Relaxed surfaces of Hf2CuN (Cmcm)

Miller indices refer to the conventional cell with roughly a = 3.2 Å, b = 16.5 Å, c = 4.4 Å. A slab's termination, or an adsorbate's site, needn't be the most stable one. Unless it was free, the lattice is the bulk crystal's, which may come from another functional.

A (150) slab (8 Cu, 16 Hf and 8 N atoms), relaxed in r2SCAN:
32
Lattice="4.3972 0 0 0 11.4358 0 0 0 22.775" pbc="T T F"
Cu 1.099 4.881 7.738
N 3.298 1.072 7.821
N 1.099 10.123 7.798
Hf 1.099 0.935 7.936
Hf 1.099 7.902 8.06
Hf 3.298 10.299 8.075
Hf 3.298 3.281 8.207
Cu 3.298 6.112 8.28
Cu 1.099 2.833 9.827
Hf 1.099 10.146 10.148
Hf 3.298 1.02 10.231
N 1.099 7.881 10.196
Hf 1.099 5.613 10.256
Hf 3.298 8.013 10.326
N 3.298 10.234 10.279
Cu 3.298 3.739 10.815
Cu 1.099 0.726 11.96
Hf 1.099 7.887 12.449
Hf 1.099 3.445 12.544
N 1.099 5.667 12.496
Hf 3.298 10.288 12.519
Hf 3.298 5.754 12.627
N 3.298 8.019 12.579
Cu 3.298 1.632 12.948
Cu 1.099 9.789 14.495
Hf 1.099 1.184 14.568
Hf 1.099 5.601 14.7
Hf 3.298 7.998 14.715
Hf 3.298 3.529 14.839
N 1.099 3.392 14.954
N 3.298 5.777 14.977
Cu 3.298 11.019 15.037

A (150) slab with H2O added as an adsorbate (16 Cu, 2 H, 32 Hf, 16 N and 1 O atoms), relaxed in r2SCAN with the first 32 atoms held:
67
Lattice="8.7944 0 0 0 11.4358 0 0 0 22.775" pbc="T T F"
Cu 1.099 4.881 6.488
Cu 5.496 4.881 6.488
N 1.099 10.123 6.548
N 5.496 10.123 6.548
N 3.298 1.072 6.571
N 7.695 1.072 6.571
Hf 1.099 0.935 6.686
Hf 5.496 0.935 6.686
Hf 1.099 7.902 6.81
Hf 5.496 7.902 6.81
Hf 3.298 10.299 6.825
Hf 7.695 10.299 6.825
Hf 3.298 3.281 6.957
Hf 7.695 3.281 6.957
Cu 3.298 6.112 7.03
Cu 7.695 6.112 7.03
Cu 1.099 2.833 8.577
Cu 5.496 2.833 8.577
N 1.099 7.881 8.946
N 5.496 7.881 8.946
Hf 1.099 10.146 8.898
Hf 5.496 10.146 8.898
Hf 3.298 1.02 8.981
Hf 7.695 1.02 8.981
Hf 1.099 5.613 9.006
Hf 5.496 5.613 9.006
N 3.298 10.234 9.029
N 7.695 10.234 9.029
Hf 3.298 8.013 9.076
Hf 7.695 8.013 9.076
Cu 3.298 3.739 9.565
Cu 7.695 3.739 9.565
Cu 1.1 0.724 10.715
Cu 5.495 0.725 10.714
N 1.1 5.668 11.246
N 5.495 5.668 11.246
Hf 1.105 7.888 11.204
Hf 5.49 7.888 11.204
Hf 1.1 3.446 11.291
Hf 5.495 3.446 11.291
N 3.298 8.017 11.336
N 7.695 8.026 11.329
Hf 3.299 10.274 11.272
Hf 7.695 10.295 11.263
Hf 3.298 5.759 11.375
Hf 7.695 5.757 11.374
Cu 3.298 1.633 11.697
Cu 7.695 1.646 11.684
Cu 1.103 9.824 13.226
Cu 5.493 9.826 13.223
Hf 1.073 1.197 13.33
Hf 5.522 1.198 13.33
Hf 1.098 5.6 13.445
Hf 5.498 5.6 13.445
Hf 3.299 7.982 13.524
Hf 7.695 8.006 13.46
Hf 3.298 3.52 13.591
Hf 7.695 3.537 13.589
N 1.098 3.396 13.703
N 5.498 3.397 13.703
N 3.297 5.761 13.716
N 7.695 5.781 13.724
Cu 3.298 11.152 13.741
Cu 7.695 11.003 13.805
O 3.309 8.648 15.728
H 4.083 9.239 15.766
H 2.545 9.252 15.766

A (150) slab with NH3 added as an adsorbate (16 Cu, 3 H, 32 Hf and 17 N atoms), relaxed in r2SCAN with the first 32 atoms held:
68
Lattice="8.7944 0 0 0 11.4358 0 0 0 22.775" pbc="T T F"
Cu 1.099 4.881 6.488
Cu 5.496 4.881 6.488
N 1.099 10.123 6.548
N 5.496 10.123 6.548
N 3.298 1.072 6.571
N 7.695 1.072 6.571
Hf 1.099 0.935 6.686
Hf 5.496 0.935 6.686
Hf 1.099 7.902 6.81
Hf 5.496 7.902 6.81
Hf 3.298 10.299 6.825
Hf 7.695 10.299 6.825
Hf 3.298 3.281 6.957
Hf 7.695 3.281 6.957
Cu 3.298 6.112 7.03
Cu 7.695 6.112 7.03
Cu 1.099 2.833 8.577
Cu 5.496 2.833 8.577
N 1.099 7.881 8.946
N 5.496 7.881 8.946
Hf 1.099 10.146 8.898
Hf 5.496 10.146 8.898
Hf 3.298 1.02 8.981
Hf 7.695 1.02 8.981
Hf 1.099 5.613 9.006
Hf 5.496 5.613 9.006
N 3.298 10.234 9.029
N 7.695 10.234 9.029
Hf 3.298 8.013 9.076
Hf 7.695 8.013 9.076
Cu 3.298 3.739 9.565
Cu 7.695 3.739 9.565
Cu 1.098 0.727 10.71
Cu 5.498 0.726 10.711
N 1.098 5.668 11.244
N 5.498 5.668 11.244
Hf 1.092 7.888 11.205
Hf 5.504 7.888 11.204
Hf 1.097 3.447 11.29
Hf 5.499 3.447 11.29
N 3.298 8.026 11.329
N 7.695 8.019 11.333
Hf 3.297 10.295 11.263
Hf 7.696 10.272 11.275
Hf 3.298 5.757 11.372
Hf 7.695 5.763 11.38
Cu 3.298 1.645 11.683
Cu 7.695 1.635 11.693
Cu 1.098 9.825 13.218
Cu 5.498 9.826 13.216
Hf 1.125 1.196 13.324
Hf 5.471 1.196 13.324
Hf 1.101 5.597 13.444
Hf 5.495 5.597 13.444
Hf 3.299 7.997 13.46
Hf 7.695 7.98 13.539
Hf 3.298 3.534 13.587
Hf 7.695 3.518 13.591
N 1.101 3.393 13.702
N 5.495 3.393 13.703
N 3.298 5.775 13.725
N 7.695 5.756 13.73
Cu 7.695 11.134 13.745
Cu 3.298 11.004 13.802
N 7.698 8.528 15.83
H 6.893 9.125 16.001
H 8.529 9.085 16.011
H 7.674 7.757 16.489
